Relaxed surfaces of Rh6In3Sn2B2 (P-62m)

Miller indices refer to the conventional cell with roughly a = 6.6 Å, c = 5.7 Å. A slab's termination, or an adsorbate's site, needn't be the most stable one. Unless it was free, the lattice is the bulk crystal's, which may come from another functional.

A (10-10) slab with In2Sn2 beyond the crystal's formula (4 B, 8 In, 12 Rh and 6 Sn atoms), relaxed in r2SCAN:
30
Lattice="5.6177 0 0 0 6.5678 0 0 0 27.6118" pbc="T T F"
Sn 2.809 2.722 7.655
In 0 5.665 7.766
In 0 1.928 8.474
Sn 2.809 6.424 9.398
Rh 1.412 4.112 9.488
Rh 4.205 4.112 9.488
Rh 1.441 1.672 10.905
Rh 4.177 1.672 10.905
B 0 3.299 10.944
B 2.809 3.332 10.96
In 0 5.991 11.051
Rh 1.447 4.133 12.374
Rh 4.171 4.133 12.374
Sn 2.809 0.039 12.896
In 0 1.959 13.248
In 0 5.243 14.364
Sn 2.809 3.323 14.716
Rh 1.447 0.849 15.237
Rh 4.171 0.849 15.237
In 0 2.707 16.561
B 0 0.015 16.668
B 2.809 0.048 16.652
Rh 1.441 4.956 16.706
Rh 4.177 4.956 16.706
Rh 1.412 0.828 18.124
Rh 4.205 0.828 18.124
Sn 2.809 3.14 18.213
In 0 5.212 19.137
In 0 2.381 19.846
Sn 2.809 6.006 19.957

A (10-10) slab with In4Sn2 beyond the crystal's formula (8 B, 16 In, 24 Rh and 10 Sn atoms), relaxed in r2SCAN:
58
Lattice="6.5678 0 0 0 11.2353 0 0 0 27.6118" pbc="T T F"
In 5.701 0.098 7.809
In 5.701 5.52 7.809
Sn 2.426 8.426 7.939
In 2.004 0.249 8.433
In 2.004 5.368 8.433
Sn 6.356 8.426 9.366
Sn 6.388 2.809 9.514
Rh 4.099 7.011 9.46
Rh 4.099 9.842 9.46
Rh 4.128 1.416 9.58
Rh 4.128 4.202 9.58
B 3.288 0.001 10.933
Rh 1.654 1.45 10.926
Rh 1.654 4.168 10.926
B 3.288 5.617 10.933
Rh 1.661 7.055 10.856
B 3.317 8.426 10.912
Rh 1.661 9.798 10.856
B 3.306 2.809 10.992
In 5.976 5.635 11.07
In 5.976 11.218 11.07
Rh 4.107 1.437 12.415
Rh 4.107 4.181 12.415
Rh 4.1 7.071 12.36
Rh 4.1 9.782 12.36
Sn 0.002 2.809 12.913
Sn 0.028 8.426 12.868
In 1.931 5.654 13.241
In 1.931 11.199 13.241
In 5.215 5.654 14.371
In 5.215 11.199 14.371
Sn 3.286 2.809 14.698
Sn 3.312 8.426 14.744
Rh 0.823 1.437 15.197
Rh 0.823 4.181 15.197
Rh 0.817 7.071 15.252
Rh 0.817 9.782 15.252
In 2.692 5.635 16.542
In 2.692 11.218 16.542
B 0.022 2.809 16.619
B 0.004 0.001 16.679
Rh 4.938 1.45 16.685
Rh 4.938 4.168 16.685
B 0.004 5.617 16.679
B 0.034 8.426 16.699
Rh 4.945 7.055 16.756
Rh 4.945 9.798 16.756
Rh 0.844 1.416 18.032
Rh 0.844 4.202 18.032
Sn 3.104 2.809 18.098
Rh 0.815 7.011 18.152
Sn 3.072 8.426 18.246
Rh 0.815 9.842 18.152
In 5.288 0.249 19.179
In 5.288 5.368 19.179
Sn 5.71 8.426 19.673
In 2.418 0.098 19.803
In 2.418 5.52 19.803

A (10-10) slab with In2Sn4 beyond the crystal's formula (8 B, 14 In, 24 Rh and 12 Sn atoms), relaxed in r2SCAN:
58
Lattice="6.5678 0 0 0 11.2353 0 0 0 27.6118" pbc="T T F"
In 5.421 0 7.608
In 5.743 5.618 7.796
Sn 2.428 2.509 8.1
Sn 2.428 8.726 8.1
In 2.028 5.618 8.38
Sn 6.393 2.777 9.445
Sn 6.393 8.458 9.445
Rh 4.125 4.197 9.475
Rh 4.125 7.038 9.475
Rh 4.192 1.378 9.579
Rh 4.192 9.858 9.579
B 3.304 0 10.944
Rh 1.712 1.446 10.908
Rh 1.698 4.185 10.876
B 3.329 5.618 10.902
Rh 1.698 7.05 10.876
Rh 1.712 9.789 10.908
B 3.347 2.814 10.984
In 6.015 5.618 11.047
B 3.347 8.421 10.984
In 6.062 0 11.085
Rh 4.165 1.452 12.407
Rh 4.156 4.182 12.37
Rh 4.156 7.053 12.37
Rh 4.165 9.783 12.407
Sn 0.082 2.807 12.877
Sn 0.082 8.428 12.877
In 2.001 0 13.249
In 1.977 5.618 13.239
In 5.285 0 14.363
In 5.26 5.618 14.373
Sn 3.366 2.807 14.735
Sn 3.366 8.428 14.735
Rh 0.881 1.452 15.205
Rh 0.872 4.182 15.241
Rh 0.872 7.053 15.241
Rh 0.881 9.783 15.205
In 2.778 0 16.527
B 0.064 2.814 16.628
In 2.731 5.618 16.565
B 0.064 8.421 16.628
B 0.02 0 16.667
Rh 4.996 1.446 16.704
Rh 4.982 4.185 16.736
B 0.045 5.618 16.71
Rh 4.982 7.05 16.736
Rh 4.996 9.789 16.704
Rh 0.908 1.378 18.033
Rh 0.908 9.858 18.033
Rh 0.841 4.197 18.137
Rh 0.841 7.038 18.137
Sn 3.109 2.777 18.167
Sn 3.109 8.458 18.167
In 5.312 5.618 19.232
Sn 5.712 2.509 19.512
Sn 5.712 8.726 19.512
In 2.459 5.618 19.816
In 2.137 0 20.004

A (10-10) slab with In2Sn4 beyond the crystal's formula (8 B, 14 In, 24 Rh and 12 Sn atoms), relaxed in r2SCAN:
58
Lattice="6.5678 0 0 0 11.2353 0 0 0 27.6118" pbc="T T F"
Sn 2.716 2.717 7.666
Sn 2.716 8.518 7.666
In 5.716 5.618 7.775
In 1.977 5.618 8.445
In 1.909 0 8.598
Sn 6.458 2.719 9.336
Sn 6.458 8.516 9.336
Rh 4.128 4.197 9.458
Rh 4.128 7.038 9.458
Rh 4.111 1.432 9.571
Rh 4.111 9.804 9.571
Rh 1.687 4.166 10.878
B 3.311 5.618 10.903
Rh 1.687 7.07 10.878
B 3.313 0 10.991
In 5.989 0 10.972
Rh 1.664 1.442 10.993
B 3.356 2.802 10.959
In 6.007 5.618 11.006
B 3.356 8.434 10.959
Rh 1.664 9.793 10.993
Rh 4.165 1.454 12.411
Rh 4.15 4.179 12.359
Rh 4.15 7.056 12.359
Rh 4.165 9.781 12.411
Sn 0.052 2.834 12.883
Sn 0.052 8.401 12.883
In 1.967 5.618 13.237
In 2.009 0 13.279
In 5.293 0 14.332
In 5.251 5.618 14.375
Sn 3.336 2.834 14.729
Sn 3.336 8.401 14.729
Rh 0.881 1.454 15.2
Rh 0.881 9.781 15.2
Rh 0.866 4.179 15.252
Rh 0.866 7.056 15.252
B 0.029 0 16.621
In 2.706 0 16.64
Rh 4.948 1.442 16.619
In 2.723 5.618 16.606
Rh 4.948 9.793 16.619
B 0.072 2.802 16.653
Rh 4.971 4.166 16.734
B 0.027 5.618 16.709
Rh 4.971 7.07 16.734
B 0.072 8.434 16.653
Rh 0.827 1.432 18.041
Rh 0.827 9.804 18.041
Rh 0.844 4.197 18.154
Rh 0.844 7.038 18.154
Sn 3.174 2.719 18.276
Sn 3.174 8.516 18.276
In 5.193 0 19.013
In 5.261 5.618 19.167
In 2.432 5.618 19.837
Sn 6 2.717 19.946
Sn 6 8.518 19.946

A (10-10) slab with B2In5Rh4Sn4 beyond the crystal's formula (8 B, 14 In, 22 Rh and 10 Sn atoms), relaxed in r2SCAN:
54
Lattice="6.5678 0 0 0 11.2353 0 0 0 27.6118" pbc="T T F"
In 5.655 0.142 7.816
Sn 2.285 8.314 8.156
In 1.97 0.257 8.422
In 3.612 4.325 8.862
Sn 6.238 8.372 9.394
Rh 4.051 9.905 9.439
Rh 4.067 1.625 9.553
Sn 6.398 2.852 9.572
Rh 4.004 6.957 9.561
Rh 1.632 9.854 10.826
B 3.279 0.049 10.898
Rh 1.634 1.481 10.935
Rh 1.646 4.232 10.921
In 5.941 5.651 10.905
B 3.273 8.475 10.93
In 5.941 0.024 11.025
Rh 1.583 7.129 10.959
B 3.216 2.834 11.093
B 3.182 5.729 11.054
Rh 4.109 4.236 12.345
Rh 4.081 9.834 12.338
Rh 4.097 1.477 12.4
Rh 4.088 7.129 12.399
Sn 6.518 2.824 12.925
Sn 0.014 8.478 12.876
In 1.91 11.226 13.242
In 1.931 5.657 13.279
In 5.215 5.657 14.333
In 5.194 11.226 14.369
Sn 3.234 2.824 14.687
Sn 3.298 8.478 14.736
Rh 0.813 1.477 15.212
Rh 0.804 7.129 15.212
Rh 0.825 4.236 15.267
Rh 0.797 9.834 15.274
B 6.5 2.834 16.518
In 2.657 0.024 16.587
B 6.466 5.729 16.558
B 6.563 0.049 16.714
Rh 4.918 1.481 16.677
Rh 4.93 4.232 16.691
In 2.657 5.651 16.706
Rh 4.867 7.129 16.653
B 6.557 8.475 16.682
Rh 4.916 9.854 16.785
Sn 3.114 2.852 18.04
Rh 0.783 1.625 18.059
Rh 0.72 6.957 18.051
Sn 2.954 8.372 18.217
Rh 0.767 9.905 18.173
In 0.328 4.325 18.75
In 5.254 0.257 19.19
Sn 5.569 8.314 19.456
In 2.371 0.142 19.796

A (10-10) slab with Sn4 beyond the crystal's formula (8 B, 12 In, 24 Rh and 12 Sn atoms), relaxed in r2SCAN:
56
Lattice="6.5678 0 0 0 11.2353 0 0 0 27.6118" pbc="T T F"
In 5.753 5.618 7.789
Sn 2.45 2.517 8.106
Sn 2.45 8.719 8.106
In 2.035 5.618 8.389
Sn 6.397 2.742 9.427
Sn 6.397 8.493 9.427
Rh 4.145 4.2 9.466
Rh 4.145 7.035 9.466
Rh 4.176 1.377 9.62
Rh 4.176 9.859 9.62
Rh 1.701 1.443 10.933
Rh 1.713 4.176 10.864
B 3.346 5.618 10.898
Rh 1.713 7.06 10.864
Rh 1.701 9.792 10.933
B 3.305 0 10.978
In 6.054 0 11.047
B 3.375 2.796 10.962
In 6.033 5.618 11.031
B 3.375 8.44 10.962
Rh 4.166 1.455 12.429
Rh 4.166 4.18 12.365
Rh 4.166 7.055 12.365
Rh 4.166 9.78 12.429
Sn 0.09 2.813 12.872
Sn 0.09 8.423 12.872
In 1.984 5.618 13.236
In 2.003 0 13.255
In 5.287 0 14.357
In 5.268 5.618 14.375
Sn 3.373 2.813 14.739
Sn 3.373 8.423 14.739
Rh 0.882 1.455 15.183
Rh 0.882 4.18 15.247
Rh 0.882 7.055 15.247
Rh 0.882 9.78 15.183
B 0.021 0 16.634
In 2.77 0 16.565
B 0.091 2.796 16.65
In 2.749 5.618 16.581
B 0.091 8.44 16.65
Rh 4.985 1.443 16.679
Rh 4.997 4.176 16.747
B 0.062 5.618 16.713
Rh 4.997 7.06 16.747
Rh 4.985 9.792 16.679
Rh 0.892 1.377 17.991
Rh 0.892 9.859 17.991
Rh 0.861 4.2 18.146
Rh 0.861 7.035 18.146
Sn 3.113 2.742 18.185
Sn 3.113 8.493 18.185
In 5.319 5.618 19.223
Sn 5.733 2.517 19.506
Sn 5.733 8.719 19.506
In 2.469 5.618 19.823

A (10-10) slab (4 B, 6 In, 12 Rh and 4 Sn atoms), relaxed in RPBE:
26
Lattice="5.6818 0 0 0 6.6878 0 0 0 24.8553" pbc="T T F"
In 0 2.095 7.034
Sn 2.841 6.501 8.025
Rh 1.455 4.188 8.164
Rh 4.227 4.188 8.164
Rh 1.466 1.683 9.49
Rh 4.215 1.683 9.49
B 0 3.363 9.532
B 2.841 3.364 9.535
In 0 6.087 9.533
Rh 1.454 4.178 10.996
Rh 4.227 4.178 10.996
Sn 2.841 6.685 11.52
In 0 1.967 11.869
In 0 5.311 12.987
Sn 2.841 3.341 13.336
Rh 1.454 0.834 13.859
Rh 4.227 0.834 13.859
B 0 0.019 15.323
B 2.841 0.02 15.32
In 0 2.743 15.323
Rh 1.466 5.027 15.366
Rh 4.215 5.027 15.366
Rh 1.455 0.844 16.692
Rh 4.227 0.844 16.692
Sn 2.841 3.157 16.83
In 0 5.439 17.821

A (10-10) slab with H added as an adsorbate (4 B, 1 H, 6 In, 12 Rh and 4 Sn atoms), relaxed in RPBE with the first 17 atoms held:
27
Lattice="5.6818 0 0 0 6.6878 0 0 0 24.8553" pbc="T T F"
In 0 2.095 5.784
Sn 2.841 6.501 6.775
Rh 1.455 4.188 6.914
Rh 4.227 4.188 6.914
Rh 1.466 1.683 8.24
Rh 4.215 1.683 8.24
B 0 3.363 8.282
B 2.841 3.364 8.285
In 0 6.087 8.283
Rh 1.454 4.178 9.746
Rh 4.227 4.178 9.746
Sn 2.841 6.685 10.27
In 0 1.967 10.619
In 0 5.311 11.737
Sn 2.841 3.341 12.086
Rh 1.454 0.834 12.609
Rh 4.227 0.834 12.609
B 2.841 0.02 14.047
B 0 0.001 14.067
In 0 2.737 14.083
Rh 1.46 5.026 14.116
Rh 4.222 5.026 14.116
Rh 1.468 0.827 15.481
Rh 4.214 0.827 15.481
Sn 2.841 3.164 15.556
H 2.841 0.341 16.478
In 0 5.437 16.608

A (10-10) slab with H added as an adsorbate (4 B, 1 H, 6 In, 12 Rh and 4 Sn atoms), relaxed in RPBE with the first 17 atoms held:
27
Lattice="5.6818 0 0 0 6.6878 0 0 0 24.8553" pbc="T T F"
In 0 2.095 5.784
Sn 2.841 6.501 6.775
Rh 1.455 4.188 6.914
Rh 4.227 4.188 6.914
Rh 1.466 1.683 8.24
Rh 4.215 1.683 8.24
B 0 3.363 8.282
B 2.841 3.364 8.285
In 0 6.087 8.283
Rh 1.454 4.178 9.746
Rh 4.227 4.178 9.746
Sn 2.841 6.685 10.27
In 0 1.967 10.619
In 0 5.311 11.737
Sn 2.841 3.341 12.086
Rh 1.454 0.834 12.609
Rh 4.227 0.834 12.609
In 5.68 2.761 14.017
B 2.84 0 14.054
B 5.681 0.023 14.071
Rh 1.464 5.047 14.117
Rh 4.217 5.046 14.116
Rh 1.405 0.868 15.476
Rh 4.271 0.868 15.475
Sn 2.839 3.147 15.562
H 5.681 1.516 16.414
In 5.68 5.375 16.571

A (10-10) slab with OH added as an adsorbate (4 B, 1 H, 6 In, 1 O, 12 Rh and 4 Sn atoms), relaxed in RPBE with the first 17 atoms held:
28
Lattice="5.6818 0 0 0 6.6878 0 0 0 24.8553" pbc="T T F"
In 0 2.095 5.784
Sn 2.841 6.501 6.775
Rh 1.455 4.188 6.914
Rh 4.227 4.188 6.914
Rh 1.466 1.683 8.24
Rh 4.215 1.683 8.24
B 0 3.363 8.282
B 2.841 3.364 8.285
In 0 6.087 8.283
Rh 1.454 4.178 9.746
Rh 4.227 4.178 9.746
Sn 2.841 6.685 10.27
In 0 1.967 10.619
In 0 5.311 11.737
Sn 2.841 3.341 12.086
Rh 1.454 0.834 12.609
Rh 4.227 0.834 12.609
B 0.001 0.017 14.081
B 2.866 0.014 14.074
In 5.672 2.741 14.081
Rh 1.479 5.023 14.067
Rh 4.239 5.029 14.187
Rh 1.478 0.833 15.419
Rh 4.235 0.855 15.466
Sn 2.761 3.214 15.719
In 0.051 5.496 16.617
O 1.666 4.141 17.488
H 1.343 3.42 18.06

A (10-10) slab with OH added as an adsorbate (4 B, 1 H, 6 In, 1 O, 12 Rh and 4 Sn atoms), relaxed in RPBE with the first 17 atoms held:
28
Lattice="5.6818 0 0 0 6.6878 0 0 0 24.8553" pbc="T T F"
In 0 2.095 5.784
Sn 2.841 6.501 6.775
Rh 1.455 4.188 6.914
Rh 4.227 4.188 6.914
Rh 1.466 1.683 8.24
Rh 4.215 1.683 8.24
B 0 3.363 8.282
B 2.841 3.364 8.285
In 0 6.087 8.283
Rh 1.454 4.178 9.746
Rh 4.227 4.178 9.746
Sn 2.841 6.685 10.27
In 0 1.967 10.619
In 0 5.311 11.737
Sn 2.841 3.341 12.086
Rh 1.454 0.834 12.609
Rh 4.227 0.834 12.609
In 0.001 2.769 13.934
B 0 0.014 14.019
B 2.841 0.065 14.138
Rh 1.474 5.056 14.105
Rh 4.208 5.056 14.105
Rh 1.348 0.849 15.484
Rh 4.334 0.849 15.484
Sn 2.84 3.134 15.501
In 0 5.174 16.577
O 0 1.361 17.168
H 0 2.311 17.384
